Relaxed structures from a DFT study of an N dangling bond (backed by two Si) near the interface of Si3N4 on the polar faces of GaN

They can include metastable forms and reference structures, such as a clean host or a free molecule. Learned potentials proposed many of the starting structures, and made any amorphous part.

A periodic cell (Ga75H20N146Si50, net moment 1 μB), relaxed in HSE06:
291
Lattice="11.4786 0 0 -0.4415 11.4701 0 -0.2932 -0.2245 23.9293" pbc="T T T"
H 7.261 10.292 0.024
N 10.169 1.223 0.444
N 0.035 6.627 0.541
N 9.193 4.399 0.674
N 7 1.962 0.813
N 3.844 2.713 0.835
N 0.767 3.563 0.831
N 6.138 4.977 0.759
N 2.172 8.856 0.838
N 10.546 9.634 0.789
N 4.309 11.088 0.777
N 1.693 0.431 0.866
N 3.061 5.775 0.883
N 8.311 7.354 0.928
N 5.27 8.076 0.9
N 7.424 10.398 1.013
Ga 8.747 2.493 1.247
Ga 9.238 10.967 1.321
Ga 6.536 0.266 1.448
Ga 0.409 1.678 1.36
Ga 5.697 3.17 1.407
Ga 10.957 4.871 1.413
Ga 4.759 6.259 1.416
Ga 1.786 7.029 1.369
Ga 10.14 7.84 1.351
Ga 0.846 10.181 1.396
Ga 3.382 0.901 1.456
Ga 2.587 4.081 1.465
Ga 7.854 5.556 1.452
Ga 3.922 9.337 1.495
Ga 7.005 8.61 1.564
N 0.358 1.741 3.339
N 8.802 2.502 3.268
N 10.971 4.83 3.334
N 10.11 7.844 3.313
N 9.224 10.935 3.301
N 6.537 0.192 3.402
N 3.481 0.947 3.407
N 5.657 3.259 3.368
N 2.573 3.998 3.408
N 7.88 5.546 3.374
N 4.82 6.314 3.386
N 1.694 7.088 3.354
N 3.913 9.362 3.414
N 0.818 10.12 3.369
N 7.007 8.609 3.467
Ga 1.686 0.45 3.985
Ga 10.095 1.235 3.993
Ga 7.017 1.994 3.955
Ga 3.905 2.733 4.029
Ga 0.805 3.508 3.998
Ga 9.215 4.265 3.98
Ga 6.107 5.027 4.019
Ga 3.027 5.804 3.98
Ga -0.049 6.599 4.016
Ga 8.355 7.331 4.017
Ga 2.125 8.86 4.024
Ga 10.534 9.644 3.979
Ga 7.46 10.425 4.009
Ga 5.232 8.081 4.059
Ga 4.348 11.155 4.058
N 7.009 1.985 5.929
N 9.217 4.272 5.932
N 3.023 5.803 5.946
N 10.529 9.645 5.939
N 1.689 0.456 5.96
N 10.094 1.221 5.957
N 3.904 2.741 5.979
N 0.81 3.509 5.954
N 6.118 5.03 5.961
N -0.065 6.58 5.963
N 8.345 7.341 5.958
N 5.229 8.093 5.993
N 2.132 8.872 5.972
N 7.456 10.411 5.961
N 4.345 11.157 6.001
Ga 6.562 0.207 6.599
Ga 3.448 0.963 6.621
Ga 0.381 1.73 6.622
Ga 8.764 2.49 6.585
Ga 5.676 3.241 6.591
Ga 2.578 4.022 6.599
Ga 10.981 4.786 6.591
Ga 7.886 5.55 6.565
Ga 4.785 6.297 6.599
Ga 1.714 7.082 6.594
Ga 10.104 7.875 6.602
Ga 7.006 8.622 6.578
Ga 3.896 9.368 6.614
Ga 0.81 10.149 6.62
Ga 9.217 10.909 6.612
N 8.759 2.495 8.538
N 5.667 3.235 8.543
N 10.991 4.789 8.543
N 7.88 5.563 8.502
N 4.788 6.286 8.547
N 1.716 7.086 8.536
N 6.996 8.625 8.522
N 6.548 0.193 8.562
N 3.446 0.964 8.577
N 0.388 1.727 8.595
N 2.577 4.017 8.557
N 10.108 7.902 8.552
N 3.892 9.354 8.553
N 0.816 10.146 8.591
N 9.214 10.907 8.573
Ga 9.205 4.298 9.13
Ga -0.055 6.599 9.14
Ga 8.334 7.352 9.122
Ga 5.234 8.079 9.141
Ga 10.086 1.226 9.194
Ga 6.993 1.978 9.188
Ga 3.897 2.749 9.215
Ga 0.833 3.513 9.24
Ga 6.128 5.015 9.157
Ga 3.013 5.798 9.2
Ga 2.133 8.857 9.221
Ga 7.443 10.395 9.19
Ga 4.319 11.139 9.177
Ga 1.706 0.44 9.28
Ga 10.546 9.677 9.284
N 8.341 7.374 11.037
N 10.062 1.242 11.135
N 9.198 4.337 11.054
N 6.14 4.981 11.109
N 3.003 5.802 11.146
N -0.063 6.633 11.061
N 5.244 8.043 11.079
N 4.279 11.088 11.114
N 6.992 1.96 11.157
N 3.895 2.755 11.17
N 0.827 3.528 11.236
N 2.142 8.831 11.18
N 7.427 10.392 11.161
N 1.715 0.424 11.26
N 10.551 9.74 11.319
Ga 6.475 0.156 11.718
Ga 8.773 2.562 11.7
Ga 10.959 4.866 11.655
Ga 7.87 5.619 11.716
Ga 4.796 6.247 11.707
Ga 10.087 7.894 11.734
Ga 6.995 8.583 11.706
Ga 3.928 9.277 11.748
Ga 0.352 1.711 11.845
Ga 5.664 3.215 11.774
Ga 1.671 7.05 11.818
Ga 3.488 0.96 11.859
Ga 2.603 4.051 11.922
Ga 9.126 10.999 11.864
Ga 0.926 10.103 12.008
H 3.738 1.111 13.443
H 0.213 1.52 13.389
N 6.106 0.013 13.552
N 8.946 2.947 13.552
N 10.794 5.197 13.589
N 8.081 5.766 13.632
N 5.012 6.089 13.604
N 9.985 7.811 13.631
N 6.975 8.268 13.595
N 1.39 7.13 13.741
N 4.05 8.67 13.743
N 2.944 4.275 13.801
N 9.023 -0.002 13.942
N 5.572 3.126 13.874
H -0.018 4.535 14.012
N 1.56 9.812 13.963
H 6.541 3.381 14.093
Si 9.154 4.568 14.08
H 4.258 9.603 14.127
Si 8.391 7.407 14.151
Si 5.487 7.599 14.194
Si -0.228 6.835 14.266
Si 4.546 4.64 14.362
H 0.451 2.654 14.468
Si 2.375 8.335 14.483
H 9.32 10.973 14.491
Si 5.606 1.337 14.586
Si 6.958 11.181 14.624
Si 8.84 1.715 14.718
N 0.552 3.397 15.16
N 7.259 1.374 15.289
Si 2.172 3.912 15.273
Si 0.892 10.592 15.26
N 1.522 0.798 15.514
N 9.206 4.323 15.747
N 10.67 10.648 15.679
N 3.362 2.743 15.848
N 4.654 0.467 15.901
N 10.104 1.837 15.913
N 5.684 7.644 15.905
N 8.455 7.846 15.858
N 6.58 10.171 15.925
N -0.399 6.791 16.016
N 4.694 4.831 16.093
Si 10.615 3.461 16.177
N 2.798 8.038 16.172
Si -0.098 0.803 16.287
Si 3.02 1.18 16.279
H 9.043 5.111 16.357
N 1.943 5.257 16.403
Si 7.027 8.584 16.436
Si 9.794 7.587 16.899
Si 4.369 7.927 16.901
N 1.276 10.015 16.9
Si 5.263 10.865 16.913
Si 4.524 3.341 16.985
H 6.405 2.052 17.067
Si 3.436 5.394 17.206
Si 0.488 5.758 17.154
Si -0.374 10.194 17.3
N 4.236 9.577 17.521
N 11.069 4.221 17.614
Si 2.504 9.16 17.601
N 5.677 2.354 17.718
N 2.587 1.355 17.924
H 6.815 6.053 17.853
N 10.266 8.925 17.933
N -0.142 0.311 18.008
N 9.405 6.439 18.101
N 4.056 6.698 18.103
N 7.073 8.769 18.15
N 6.827 0.12 18.166
N 3.489 4.003 18.207
H 2.038 0.614 18.332
N 0.609 6.766 18.583
H 8.739 2.153 18.737
Si 7.938 5.991 18.804
Si 2.67 2.724 18.941
Si 7.35 10.366 18.869
Si 5.889 1.276 19.148
N 9.671 2.216 19.132
Si 10.073 3.897 19.055
N 8.363 4.426 19.343
N 2.125 8.845 19.349
Si 10.374 0.683 19.43
Si 10.578 6.536 19.375
N 8.952 10.696 19.484
Si 10.081 9.343 19.637
Si 6.507 8.124 19.718
Si 4.277 6.274 19.822
Si 1.608 7.268 19.941
N 4.978 -0.076 19.954
N 1.301 3.022 19.975
N 3.826 2.283 20.111
N 10.942 4.996 20.073
N 5.431 4.901 20.175
N 7.521 6.87 20.248
N 2.563 5.86 20.274
N 9.918 7.81 20.327
N 4.902 7.918 20.272
N 6.639 9.753 20.314
N 6.401 2.476 20.358
Si 7.115 4.039 20.435
N 2.143 0.315 20.489
Si 1.129 4.653 20.613
N -0.026 9.877 20.564
Si 1.716 10.07 20.589
Si 3.776 0.724 20.797
Si 4.9 3.36 20.753
Si 4.783 9.735 20.801
N 11.003 0.887 21.128
Si 1.128 1.576 21.056
Si 8.704 7.38 21.476
H 0.14 8.218 21.53
N 0.703 7.37 21.559
N 3.139 9.884 21.674
Si 7.261 10.088 21.914
N 8.374 0.267 22.156
N 7.37 4.295 22.17
N 0.776 4.823 22.322
N 8.191 8.736 22.328
N 4.52 3.626 22.411
N 9.554 6.022 22.355
N 5.53 10.143 22.399
H 7.579 0.815 22.497
N 4.074 0.932 22.472
Si 9.824 1.223 22.5
N 1.677 2.289 22.536
N 10.133 3.009 22.513
H 5.496 6.109 22.561
Si -0.162 6.228 22.65
Si 8.979 4.383 22.828
Si 5.792 4.712 22.938
Si 3.429 2.399 23.044
Si 0.383 3.341 23.038
Si 4.055 10.824 22.957
H 1.933 8.634 23.748
H 10.194 9.405 23.699
H 7.965 7.291 23.849
H 5.018 7.907 23.812

A periodic cell (Ga75H20N146Si50, charge -1), relaxed in HSE06:
291
Lattice="11.4786 0 0 -0.4415 11.4701 0 -0.2932 -0.2245 23.9293" pbc="T T T"
H 7.251 10.306 0.025
N 10.16 1.237 0.454
N 0.024 6.635 0.539
N 9.179 4.408 0.692
N 6.994 1.971 0.828
N 3.839 2.721 0.838
N 0.761 3.574 0.835
N 6.128 4.987 0.759
N 2.163 8.864 0.835
N 10.537 9.643 0.786
N 4.301 11.094 0.775
N 1.685 0.442 0.883
N 3.053 5.783 0.895
N 8.302 7.364 0.93
N 5.263 8.085 0.9
N 7.416 10.408 1.014
Ga 8.745 2.501 1.245
Ga 10.132 7.846 1.34
Ga 9.231 10.98 1.312
Ga 6.524 0.273 1.441
Ga 0.398 1.691 1.357
Ga 5.688 3.181 1.403
Ga 10.949 4.883 1.408
Ga 4.753 6.267 1.412
Ga 1.773 7.036 1.358
Ga 0.837 10.188 1.39
Ga 3.38 0.908 1.451
Ga 2.577 4.085 1.461
Ga 7.843 5.567 1.451
Ga 3.913 9.346 1.488
Ga 6.998 8.621 1.559
N 0.352 1.749 3.342
N 8.797 2.509 3.274
N 10.965 4.838 3.336
N 10.104 7.851 3.311
N 9.219 10.941 3.3
N 6.531 0.198 3.402
N 3.477 0.952 3.408
N 5.652 3.267 3.37
N 2.567 4.004 3.409
N 7.873 5.554 3.378
N 4.815 6.321 3.387
N 1.688 7.095 3.352
N 3.907 9.368 3.412
N 0.812 10.125 3.368
N 7.001 8.617 3.466
Ga 7.011 1.999 3.948
Ga 1.681 0.457 3.977
Ga 10.09 1.24 3.99
Ga 3.9 2.738 4.026
Ga 0.799 3.515 3.995
Ga 9.21 4.271 3.976
Ga 6.102 5.034 4.018
Ga 3.022 5.81 3.972
Ga -0.055 6.606 4.012
Ga 8.35 7.338 4.013
Ga 2.12 8.865 4.02
Ga 10.527 9.65 3.974
Ga 7.455 10.432 4.004
Ga 5.227 8.088 4.056
Ga 4.343 11.161 4.055
N 7.006 1.988 5.928
N 9.214 4.277 5.932
N 3.02 5.807 5.944
N 10.526 9.648 5.937
N 1.687 0.459 5.958
N 10.091 1.224 5.958
N 3.901 2.744 5.979
N 0.807 3.513 5.954
N 6.114 5.034 5.962
N -0.068 6.585 5.962
N 8.342 7.346 5.957
N 5.226 8.097 5.992
N 2.129 8.876 5.971
N 7.453 10.416 5.96
N 4.342 11.16 6
Ga 6.559 0.211 6.597
Ga 3.445 0.966 6.619
Ga 0.379 1.733 6.62
Ga 8.761 2.494 6.582
Ga 5.673 3.244 6.589
Ga 2.576 4.026 6.596
Ga 10.978 4.79 6.589
Ga 7.883 5.554 6.562
Ga 4.782 6.3 6.596
Ga 1.711 7.086 6.591
Ga 10.102 7.879 6.601
Ga 7.003 8.626 6.576
Ga 3.893 9.372 6.612
Ga 0.807 10.153 6.617
Ga 9.215 10.912 6.61
N 8.758 2.496 8.536
N 5.667 3.236 8.541
N 10.991 4.79 8.541
N 7.879 5.564 8.499
N 4.787 6.287 8.544
N 1.716 7.087 8.534
N 6.996 8.627 8.521
N 6.548 0.194 8.56
N 3.446 0.965 8.576
N 0.388 1.728 8.593
N 2.577 4.019 8.556
N 10.108 7.903 8.551
N 3.891 9.356 8.551
N 0.815 10.146 8.588
N 9.214 10.907 8.572
Ga 9.205 4.299 9.128
Ga -0.054 6.6 9.139
Ga 8.334 7.353 9.121
Ga 5.233 8.081 9.14
Ga 10.086 1.227 9.194
Ga 6.993 1.979 9.188
Ga 3.897 2.75 9.216
Ga 0.834 3.514 9.239
Ga 6.127 5.016 9.157
Ga 3.012 5.799 9.2
Ga 2.132 8.859 9.223
Ga 7.443 10.397 9.191
Ga 4.319 11.14 9.178
Ga 1.705 0.439 9.28
Ga 10.546 9.678 9.288
N 8.345 7.371 11.033
N 10.063 1.239 11.133
N 9.201 4.336 11.05
N 6.143 4.979 11.107
N 3.005 5.801 11.145
N -0.059 6.631 11.057
N 5.245 8.041 11.075
N 4.282 11.087 11.113
N 6.994 1.961 11.154
N 3.896 2.754 11.169
N 0.83 3.526 11.234
N 2.145 8.83 11.179
N 7.43 10.392 11.161
N 1.715 0.42 11.254
N 10.553 9.738 11.32
Ga 6.477 0.157 11.721
Ga 8.776 2.561 11.7
Ga 10.962 4.864 11.657
Ga 7.874 5.617 11.718
Ga 4.798 6.245 11.708
Ga 10.09 7.891 11.736
Ga 6.999 8.58 11.704
Ga 0.355 1.708 11.845
Ga 5.666 3.212 11.778
Ga 1.673 7.05 11.822
Ga 3.931 9.275 11.753
Ga 3.485 0.957 11.861
Ga 2.606 4.05 11.927
Ga 9.129 10.998 11.874
Ga 0.931 10.1 12.021
H 3.709 1.096 13.438
H 0.222 1.512 13.386
N 8.956 2.943 13.549
N 6.119 0.021 13.555
N 10.801 5.19 13.586
N 8.088 5.758 13.629
N 5.018 6.086 13.6
N 9.99 7.802 13.628
N 6.982 8.26 13.585
N 1.395 7.127 13.739
N 4.057 8.67 13.736
N 2.949 4.276 13.801
N 9.04 -0.008 13.939
N 5.58 3.123 13.873
H -0.013 4.526 14.014
N 1.562 9.807 13.966
H 6.549 3.382 14.088
Si 9.164 4.563 14.083
H 4.263 9.598 14.131
Si 8.396 7.4 14.154
Si 5.495 7.596 14.193
Si -0.222 6.828 14.273
Si 4.551 4.638 14.364
H 0.47 2.64 14.48
Si 2.381 8.33 14.489
H 9.335 10.968 14.497
Si 5.629 1.339 14.604
Si 6.974 11.18 14.626
Si 8.86 1.713 14.719
N 0.562 3.399 15.155
N 7.282 1.373 15.291
Si 2.18 3.913 15.28
Si 0.895 10.582 15.274
N 1.528 0.79 15.517
N 9.218 4.313 15.746
N 10.678 10.634 15.691
N 3.37 2.74 15.844
N 4.672 0.474 15.902
N 10.122 1.83 15.907
N 5.696 7.642 15.896
N 8.458 7.835 15.852
N 6.6 10.169 15.921
N -0.397 6.778 16.014
N 4.7 4.826 16.089
Si 10.63 3.453 16.182
N 2.813 8.029 16.166
Si -0.094 0.783 16.307
Si 3.025 1.178 16.282
H 9.053 5.095 16.365
N 1.947 5.257 16.409
Si 7.038 8.58 16.44
Si 9.795 7.581 16.905
Si 4.383 7.925 16.896
N 1.289 10 16.902
Si 5.286 10.865 16.919
Si 4.531 3.337 16.989
H 6.424 2.06 17.081
Si 3.444 5.393 17.21
Si 0.488 5.757 17.166
Si -0.362 10.174 17.329
N 4.257 9.578 17.494
N 11.078 4.21 17.619
Si 2.526 9.156 17.613
N 5.688 2.357 17.724
H 6.819 6.02 17.835
N 2.592 1.359 17.923
N 10.254 8.906 17.924
N -0.132 0.302 18.01
N 9.401 6.415 18.087
N 4.083 6.692 18.096
N 7.069 8.761 18.149
N 6.839 0.117 18.172
N 3.497 4 18.204
H 2.05 0.617 18.339
N 0.594 6.766 18.59
H 8.783 2.112 18.683
Si 7.934 5.976 18.797
Si 7.372 10.358 18.879
Si 2.682 2.722 18.952
N 9.691 2.187 19.131
Si 10.079 3.872 19.066
Si 5.892 1.273 19.16
N 8.367 4.413 19.349
N 2.212 8.834 19.327
Si 10.56 6.524 19.385
Si 10.399 0.64 19.462
N 8.965 10.667 19.491
Si 6.498 8.118 19.716
Si 10.149 9.309 19.67
Si 4.271 6.279 19.824
Si 1.6 7.301 19.935
N 4.984 -0.077 19.955
N 1.326 3.037 19.988
N 3.853 2.273 20.1
N 10.941 4.982 20.076
N 5.426 4.896 20.183
N 7.481 6.839 20.241
N 2.557 5.875 20.262
N 9.866 7.768 20.325
N 4.896 7.916 20.278
N 6.634 9.745 20.313
N 6.411 2.473 20.372
Si 7.117 4.039 20.44
N 0.012 9.838 20.448
N 2.149 0.342 20.489
Si 1.647 10.079 20.544
Si 1.138 4.67 20.61
Si 3.773 0.713 20.801
Si 4.907 3.354 20.759
Si 4.762 9.73 20.798
Si 1.126 1.582 21.064
N 10.992 0.956 21.152
Si 8.673 7.361 21.465
H 0.157 8.246 21.47
N 0.686 7.371 21.551
N 3.125 9.906 21.659
Si 7.252 10.074 21.911
N 8.378 0.256 22.168
N 7.361 4.299 22.181
N 0.775 4.835 22.324
N 8.151 8.704 22.342
N 4.514 3.63 22.415
N 9.537 6.018 22.367
N 5.521 10.14 22.401
H 7.577 0.805 22.493
N 4.077 0.942 22.478
Si 9.825 1.24 22.485
N 1.675 2.301 22.549
N 10.118 3.032 22.542
H 5.484 6.119 22.564
Si -0.175 6.24 22.626
Si 8.97 4.391 22.84
Si 5.783 4.721 22.931
Si 4.04 10.822 22.943
Si 3.421 2.403 23.042
Si 0.376 3.355 23.036
H 1.921 8.647 23.743
H 10.194 9.414 23.695
H 7.956 7.314 23.85
H 5.014 7.92 23.812

A periodic cell (Ga75H20N146Si50, charge +1), relaxed in HSE06:
291
Lattice="11.4786 0 0 -0.4415 11.4701 0 -0.2932 -0.2245 23.9293" pbc="T T T"
H 7.217 10.307 0.049
N 0.025 6.602 0.544
N 10.061 1.196 0.642
N 9.181 4.393 0.679
N 3.809 2.7 0.819
N 0.74 3.512 0.814
N 6.109 4.97 0.76
N 2.139 8.849 0.847
N 10.503 9.628 0.825
N 4.28 11.079 0.777
N 1.645 0.419 0.867
N 6.964 1.974 0.856
N 3.031 5.76 0.872
N 8.286 7.349 0.926
N 5.235 8.065 0.903
N 7.378 10.39 1.039
Ga 0.396 1.664 1.433
Ga 8.649 2.543 1.405
Ga 5.648 3.173 1.428
Ga 10.956 4.852 1.416
Ga 4.725 6.25 1.424
Ga 1.769 7.02 1.384
Ga 10.119 7.819 1.363
Ga 0.813 10.167 1.417
Ga 9.178 10.898 1.442
Ga 6.497 0.27 1.475
Ga 3.344 0.886 1.457
Ga 2.56 4.068 1.463
Ga 7.825 5.56 1.458
Ga 3.891 9.329 1.504
Ga 6.964 8.594 1.575
N 8.766 2.507 3.347
N 10.951 4.815 3.335
N 10.087 7.83 3.321
N 6.508 0.188 3.422
N 3.449 0.938 3.405
N 0.328 1.729 3.377
N 5.622 3.255 3.381
N 2.542 3.987 3.402
N 7.856 5.538 3.376
N 4.793 6.305 3.387
N 1.673 7.078 3.36
N 3.887 9.355 3.419
N 0.79 10.111 3.383
N 9.189 10.916 3.372
N 6.979 8.599 3.474
Ga 1.664 0.435 4.015
Ga 10.068 1.224 4.042
Ga 6.967 1.987 4.001
Ga 3.871 2.724 4.042
Ga 0.784 3.502 4.023
Ga 9.196 4.279 4.017
Ga 6.08 5.023 4.032
Ga 3.004 5.792 3.991
Ga -0.069 6.586 4.026
Ga 8.33 7.325 4.029
Ga 2.103 8.85 4.037
Ga 10.516 9.622 4.016
Ga 7.415 10.409 4.049
Ga 5.204 8.071 4.07
Ga 4.316 11.148 4.071
N 1.669 0.448 5.977
N 10.072 1.216 5.986
N 6.983 1.98 5.955
N 3.88 2.734 5.985
N 0.79 3.503 5.967
N 9.199 4.274 5.954
N 6.098 5.026 5.967
N 3.004 5.793 5.95
N -0.084 6.572 5.967
N 8.325 7.336 5.964
N 5.207 8.086 5.997
N 2.112 8.865 5.979
N 10.511 9.635 5.961
N 7.429 10.404 5.985
N 4.321 11.152 6.008
Ga 6.535 0.199 6.621
Ga 3.427 0.957 6.638
Ga 0.364 1.724 6.644
Ga 8.741 2.489 6.605
Ga 5.649 3.24 6.607
Ga 2.559 4.016 6.614
Ga 10.965 4.783 6.61
Ga 7.864 5.549 6.581
Ga 4.765 6.291 6.609
Ga 1.695 7.074 6.601
Ga 10.085 7.863 6.618
Ga 6.984 8.611 6.594
Ga 3.877 9.361 6.622
Ga 0.793 10.14 6.64
Ga 9.195 10.899 6.632
N 8.742 2.495 8.55
N 7.864 5.562 8.511
N 1.702 7.079 8.538
N 6.983 8.618 8.53
N 6.531 0.188 8.573
N 3.431 0.961 8.586
N 0.375 1.723 8.608
N 5.649 3.234 8.551
N 2.563 4.013 8.565
N 10.979 4.786 8.554
N 4.774 6.283 8.551
N 10.095 7.896 8.561
N 3.88 9.35 8.556
N 0.804 10.142 8.604
N 9.2 10.902 8.584
Ga 9.191 4.3 9.136
Ga -0.066 6.596 9.149
Ga 8.321 7.349 9.135
Ga 5.222 8.076 9.149
Ga 10.071 1.224 9.201
Ga 6.975 1.975 9.194
Ga 3.882 2.745 9.225
Ga 6.114 5.013 9.165
Ga 3 5.795 9.204
Ga 2.123 8.849 9.223
Ga 7.428 10.389 9.197
Ga 4.302 11.133 9.186
Ga 1.693 0.438 9.293
Ga 0.82 3.511 9.251
Ga 10.532 9.672 9.293
N 8.336 7.375 11.047
N 10.05 1.243 11.137
N 9.189 4.343 11.056
N 6.134 4.98 11.111
N 2.999 5.8 11.146
N -0.069 6.632 11.066
N 5.241 8.043 11.082
N 4.265 11.085 11.118
N 6.979 1.958 11.155
N 3.885 2.753 11.176
N 0.819 3.529 11.242
N 2.141 8.821 11.172
N 7.419 10.388 11.16
N 1.707 0.427 11.274
N 10.544 9.739 11.32
Ga 6.467 0.151 11.71
Ga 8.758 2.567 11.688
Ga 10.95 4.865 11.656
Ga 7.861 5.621 11.723
Ga 4.791 6.249 11.705
Ga 10.083 7.894 11.739
Ga 6.992 8.584 11.713
Ga 0.338 1.713 11.847
Ga 5.657 3.215 11.773
Ga 1.667 7.045 11.817
Ga 3.923 9.273 11.75
Ga 3.484 0.959 11.864
Ga 2.597 4.052 11.921
Ga 9.115 11 11.862
Ga 0.926 10.095 11.99
H 3.775 1.128 13.449
H 0.174 1.547 13.392
N 6.097 -0.003 13.541
N 8.912 2.964 13.535
N 10.791 5.195 13.592
N 8.081 5.777 13.639
N 5.024 6.092 13.596
N 9.995 7.812 13.638
N 6.986 8.277 13.606
N 1.398 7.115 13.743
N 4.067 8.656 13.743
N 2.95 4.286 13.795
N 9.011 -0.002 13.914
N 5.576 3.131 13.864
N 1.617 9.794 13.912
H -0.017 4.536 14.008
H 6.548 3.381 14.076
Si 9.146 4.572 14.079
H 4.266 9.594 14.119
Si 8.402 7.412 14.156
Si 5.5 7.596 14.195
Si 4.557 4.645 14.348
Si -0.221 6.831 14.266
H 0.459 2.695 14.437
H 9.321 10.976 14.448
Si 2.396 8.316 14.469
Si 5.602 1.334 14.557
Si 6.952 11.174 14.608
Si 8.821 1.718 14.68
N 0.571 3.399 15.169
Si 0.95 10.595 15.183
N 7.253 1.37 15.265
Si 2.189 3.923 15.268
N 1.572 0.805 15.413
N 10.716 10.641 15.542
N 9.211 4.33 15.748
N 10.109 1.847 15.834
N 3.39 2.764 15.838
N 4.661 0.472 15.881
N 5.687 7.644 15.91
N 8.47 7.849 15.87
N 6.577 10.168 15.914
N -0.385 6.793 16.02
Si -0.069 0.816 16.114
N 4.714 4.856 16.078
Si 3.042 1.192 16.229
Si 10.617 3.46 16.163
N 2.803 8.035 16.172
H 9.056 5.129 16.343
N 1.96 5.258 16.408
Si 7.031 8.586 16.428
N 1.294 10.041 16.841
Si 9.823 7.611 16.9
Si 4.374 7.941 16.903
Si 5.257 10.872 16.892
H 6.465 2.089 17.041
Si 4.566 3.363 16.959
Si 3.458 5.406 17.195
Si 0.508 5.763 17.153
Si -0.366 10.223 17.183
N 4.224 9.589 17.528
N 11.083 4.214 17.609
Si 2.49 9.174 17.578
N 5.733 2.393 17.69
N -0.13 0.359 17.807
N 2.602 1.361 17.872
H 6.869 6.054 17.872
N 10.317 8.971 17.91
N 6.814 0.128 18.128
N 9.457 6.486 18.133
N 4.063 6.71 18.11
N 7.068 8.775 18.142
N 3.538 4.018 18.198
H 2.064 0.614 18.277
N 0.66 6.784 18.575
Si 7.997 6.011 18.817
Si 7.342 10.384 18.831
Si 2.747 2.712 18.899
Si 5.912 1.311 19.112
Si 10.128 3.93 19.055
Si 10.444 0.671 19.214
N 9.801 2.245 19.283
N 8.426 4.45 19.376
Si 10.637 6.596 19.39
N 2.049 8.888 19.361
N 8.943 10.757 19.352
H 8.829 2.194 19.569
Si 10.109 9.453 19.606
Si 6.551 8.137 19.712
Si 4.307 6.279 19.814
N 5.11 -0.095 19.989
N 3.991 2.253 20
N 1.401 3.014 19.969
Si 1.639 7.278 19.95
N 11.007 5.033 20.064
N 5.481 4.91 20.17
N 2.599 5.868 20.297
N 7.587 6.902 20.256
N 4.943 7.918 20.269
N 10.011 7.923 20.349
N 6.704 9.757 20.325
N 2.357 0.344 20.406
N 6.505 2.48 20.363
Si 7.149 4.086 20.435
N -0.113 10.391 20.506
Si 1.18 4.646 20.612
Si 1.731 10.143 20.57
N -0.106 0.373 20.694
Si 4.965 3.363 20.74
Si 3.934 0.738 20.79
Si 4.809 9.714 20.805
Si 1.257 1.506 20.933
Si 8.766 7.425 21.468
H 7.707 0.886 21.637
N 0.736 7.357 21.584
H 0.134 8.177 21.556
N 3.147 9.868 21.679
Si 7.248 10.041 21.951
N 8.358 0.278 22.155
N 7.358 4.318 22.182
N 0.759 4.747 22.32
N 9.579 6.011 22.334
N 4.506 3.614 22.379
N 8.231 8.743 22.371
N 5.534 10.088 22.419
N 4.146 0.933 22.472
N 1.663 2.194 22.486
N 10.09 2.887 22.534
H 5.458 6.106 22.558
Si -0.138 6.189 22.659
Si 8.95 4.402 22.842
Si 9.495 1.289 22.912
Si 5.762 4.714 22.942
Si 3.432 2.369 23.03
Si 0.388 3.247 23.021
Si 4.054 10.797 22.959
H 10.117 9.413 23.737
H 7.941 7.294 23.848
H 4.982 7.898 23.815
H 1.9 8.627 23.756
